Relaxed structures: Fm-3m SrO(100) on Immm Sr2PdO3(101)

6 cells of SrO(100) on 3 of Sr2PdO3(101), with [01-1] along [11-1]; the film is strained by +5.0% and −5.0% in the plane and −0.1% along its normal. The learned potential PET-MAD placed the film on the substrate, for up to three pairs of terminations. DFT then relaxed up to 6 Å on each side of the interface, with the rest of the substrate held and the rest of the film rigid, and the same atoms of each slab alone.

The interface (105 O, 21 Pd and 84 Sr atoms), relaxed in r2SCAN+rVV10:
210
Lattice="-1.9962 6.6274 0 -11.9773 0 0 0 0 53.76" pbc="T T F"
Sr -11.975 1.306 6.811
Sr -7.982 1.306 6.811
Sr -3.99 1.306 6.811
O -11.972 3.559 7.435
O -7.979 3.559 7.435
O -3.987 3.559 7.435
Pd -11.976 5.551 7.709
Pd -7.984 5.551 7.709
Pd -3.991 5.551 7.709
O -9.981 5.752 7.913
O -5.988 5.752 7.913
O -1.996 5.752 7.913
O -9.98 0.999 8.167
O -5.987 0.999 8.167
O -1.995 0.999 8.167
Sr -9.978 3.42 8.955
Sr -5.986 3.42 8.955
Sr -1.993 3.42 8.955
Sr -11.977 0.325 10.059
Sr -7.985 0.325 10.059
Sr -3.992 0.325 10.059
O -11.975 2.681 10.726
O -7.983 2.681 10.726
O -3.99 2.681 10.726
O -9.981 4.727 11.159
O -5.988 4.727 11.159
O -1.996 4.727 11.159
Pd -11.976 4.637 11.281
Pd -7.984 4.637 11.281
Pd -3.992 4.637 11.281
O -9.981 0.018 11.751
O -5.989 0.018 11.751
O -1.996 0.018 11.751
Sr -9.981 2.391 12.405
Sr -5.989 2.391 12.405
Sr -1.996 2.391 12.405
Sr -9.981 6.014 13.402
Sr -5.989 6.014 13.402
Sr -1.996 6.014 13.402
O -11.977 1.76 14.056
O -7.985 1.76 14.056
O -3.992 1.76 14.056
Pd -11.977 3.736 14.599
O -9.981 3.736 14.599
Pd -7.985 3.736 14.599
O -5.989 3.736 14.599
Pd -3.992 3.736 14.599
O -1.996 3.736 14.599
O -11.977 5.711 15.143
O -7.985 5.711 15.143
O -3.992 5.711 15.143
Sr -9.981 1.457 15.797
Sr -5.989 1.457 15.797
Sr -1.996 1.457 15.797
Sr -9.981 5.081 16.794
Sr -5.989 5.081 16.794
Sr -1.996 5.081 16.794
O -11.977 0.826 17.448
O -7.985 0.826 17.448
O -3.992 0.826 17.448
Pd -11.977 2.802 17.992
O -9.981 2.802 17.992
Pd -7.985 2.802 17.992
O -5.989 2.802 17.992
Pd -3.992 2.802 17.992
O -1.996 2.802 17.992
O -11.977 4.777 18.535
O -7.985 4.777 18.535
O -3.992 4.777 18.535
Sr -9.981 0.523 19.189
Sr -5.989 0.523 19.189
Sr -1.996 0.523 19.189
Sr -9.981 4.147 20.186
Sr -5.989 4.147 20.186
Sr -1.996 4.147 20.186
O -9.981 6.52 20.84
O -5.989 6.52 20.84
O -1.996 6.52 20.84
Pd -11.977 1.868 21.384
O -9.981 1.868 21.384
Pd -7.985 1.868 21.384
O -5.989 1.868 21.384
Pd -3.992 1.868 21.384
O -1.996 1.868 21.384
O -11.977 3.843 21.928
O -7.985 3.843 21.928
O -3.992 3.843 21.928
Sr -11.977 6.216 22.581
Sr -7.985 6.216 22.581
Sr -3.992 6.216 22.581
Sr -9.981 3.213 23.579
Sr -5.989 3.213 23.579
Sr -1.996 3.213 23.579
O -9.978 5.587 24.265
O -5.985 5.593 24.26
O -1.999 5.589 24.261
O -9.98 0.941 24.682
O -5.988 0.942 24.684
O -1.998 0.949 24.684
Pd -11.977 0.948 24.825
Pd -7.984 0.941 24.833
Pd -3.994 0.949 24.831
O -11.977 2.921 25.319
O -7.979 2.913 25.344
O -4.003 2.921 25.351
Sr -11.985 5.288 25.906
Sr -7.98 5.285 25.914
Sr -3.999 5.306 25.897
Sr -5.99 2.241 27.04
Sr -1.994 2.254 27.044
Sr -9.973 2.246 27.053
O -5.963 4.67 27.739
O -1.933 4.668 27.718
O -9.915 4.637 27.766
O -11.946 6.575 27.983
O -7.955 6.571 27.972
O -3.981 6.599 27.973
Pd -11.962 0.086 28.237
Pd -7.949 0.036 28.253
Pd -3.988 0.074 28.317
O -12.02 2.065 28.582
O -8.004 2.006 28.696
O -4.079 2.055 28.739
Sr -11.898 4.399 29.149
Sr -3.901 4.401 29.075
Sr -7.87 4.34 29.179
Sr -8.608 1.192 31.131
Sr -4.963 2.011 31.247
Sr -0.253 0.119 31.465
O -7.309 3.427 31.501
O -3.625 4.41 31.489
O -12.008 5.425 31.476
O -8.289 6.553 31.642
O -10.916 2.3 31.72
Sr -1.391 3.183 31.725
Sr -5.92 5.566 31.739
O -2.63 1.062 31.793
Sr -9.692 4.468 31.84
Sr -6.321 0.048 34.141
O -8.624 1.096 34.139
O -4.979 2.212 34.122
Sr -7.276 3.266 34.095
O -1.328 3.318 34.135
Sr -3.651 4.397 34.11
O -5.963 5.5 34.149
Sr -11.985 5.557 34.118
O -2.29 6.613 34.09
Sr -2.659 1.093 34.194
Sr -10.921 2.174 34.161
O -9.637 4.428 34.181
Sr -8.631 1.1 36.704
O -2.643 1.1 36.704
O -10.96 2.205 36.704
Sr -4.971 2.205 36.704
O -7.3 3.309 36.704
Sr -1.312 3.309 36.704
Sr -9.629 4.414 36.704
O -3.641 4.414 36.704
O -11.958 5.518 36.704
Sr -5.97 5.518 36.704
O -8.299 6.623 36.704
Sr -2.31 6.623 36.704
O -8.631 1.1 39.275
Sr -2.643 1.1 39.275
Sr -10.96 2.205 39.275
O -4.971 2.205 39.275
Sr -7.3 3.309 39.275
O -1.312 3.309 39.275
O -9.629 4.414 39.275
Sr -3.641 4.414 39.275
Sr -11.958 5.518 39.275
O -5.97 5.518 39.275
Sr -8.299 6.623 39.275
O -2.31 6.623 39.275
Sr -8.631 1.1 41.846
O -2.643 1.1 41.846
O -10.96 2.205 41.846
Sr -4.971 2.205 41.846
O -7.3 3.309 41.846
Sr -1.312 3.309 41.846
Sr -9.629 4.414 41.846
O -3.641 4.414 41.846
O -11.958 5.518 41.846
Sr -5.97 5.518 41.846
O -8.299 6.623 41.846
Sr -2.31 6.623 41.846
O -8.634 1.101 44.42
Sr -2.643 1.102 44.417
Sr -10.96 2.206 44.417
O -4.974 2.206 44.42
Sr -7.301 3.311 44.417
O -1.314 3.31 44.42
O -9.632 4.415 44.42
Sr -3.641 4.415 44.417
Sr -11.959 5.52 44.417
O -5.972 5.519 44.42
Sr -8.299 6.624 44.417
O -2.313 6.624 44.42
O -2.643 1.094 46.887
O -10.96 2.199 46.887
O -7.301 3.303 46.887
O -3.641 4.408 46.887
O -11.959 5.512 46.887
O -8.299 6.617 46.887
Sr -8.632 1.099 46.956
Sr -4.973 2.204 46.956
Sr -1.313 3.308 46.956
Sr -9.63 4.413 46.956
Sr -5.971 5.517 46.956
Sr -2.311 6.622 46.956

The strained slab of Fm-3m SrO(100) alone (42 O and 42 Sr atoms), relaxed in r2SCAN+rVV10:
84
Lattice="-1.9962 6.6274 0 -11.9773 0 0 0 0 28.8" pbc="T T F"
Sr -0.313 0 6.73
Sr -8.63 1.104 6.73
Sr -4.971 2.209 6.73
Sr -1.311 3.313 6.73
Sr -9.628 4.418 6.73
Sr -5.969 5.522 6.73
O -2.641 1.102 6.789
O -10.959 2.207 6.789
O -7.299 3.311 6.789
O -3.639 4.416 6.789
O -11.957 5.52 6.789
O -8.297 6.625 6.789
O -0.313 0 9.241
O -8.63 1.105 9.241
O -4.971 2.209 9.241
O -1.311 3.314 9.241
O -9.628 4.418 9.241
O -5.969 5.523 9.241
Sr -6.302 0 9.267
Sr -2.642 1.105 9.267
Sr -10.96 2.209 9.267
Sr -7.3 3.314 9.267
Sr -3.64 4.418 9.267
Sr -11.958 5.523 9.267
O -6.301 0 11.829
Sr -0.312 0 11.829
Sr -8.63 1.105 11.829
O -2.641 1.105 11.829
O -10.959 2.209 11.829
Sr -4.97 2.209 11.829
O -7.299 3.314 11.829
Sr -1.31 3.314 11.829
Sr -9.628 4.418 11.829
O -3.639 4.418 11.829
O -11.957 5.523 11.829
Sr -5.968 5.523 11.829
Sr -6.301 0 14.4
O -0.312 0 14.4
O -8.63 1.105 14.4
Sr -2.641 1.105 14.4
Sr -10.959 2.209 14.4
O -4.97 2.209 14.4
Sr -7.299 3.314 14.4
O -1.31 3.314 14.4
O -9.628 4.418 14.4
Sr -3.639 4.418 14.4
Sr -11.957 5.523 14.4
O -5.968 5.523 14.4
O -6.301 0 16.971
Sr -0.312 0 16.971
Sr -8.63 1.105 16.971
O -2.641 1.105 16.971
O -10.959 2.209 16.971
Sr -4.97 2.209 16.971
O -7.299 3.314 16.971
Sr -1.31 3.314 16.971
Sr -9.628 4.418 16.971
O -3.639 4.418 16.971
O -11.957 5.523 16.971
Sr -5.968 5.523 16.971
Sr -6.301 0.002 19.542
O -0.315 0.001 19.545
O -8.632 1.106 19.545
Sr -2.641 1.106 19.542
Sr -10.959 2.211 19.542
O -4.973 2.21 19.545
Sr -7.299 3.315 19.542
O -1.313 3.315 19.545
O -9.63 4.42 19.545
Sr -3.64 4.42 19.542
Sr -11.957 5.524 19.542
O -5.971 5.524 19.545
O -2.641 1.099 22.012
O -10.959 2.203 22.012
O -7.299 3.308 22.012
O -3.64 4.412 22.012
O -11.957 5.517 22.012
O -8.297 6.622 22.012
Sr -8.631 1.104 22.081
Sr -4.971 2.208 22.081
Sr -1.311 3.313 22.081
Sr -9.629 4.417 22.081
Sr -5.969 5.522 22.081
Sr -2.309 6.626 22.081
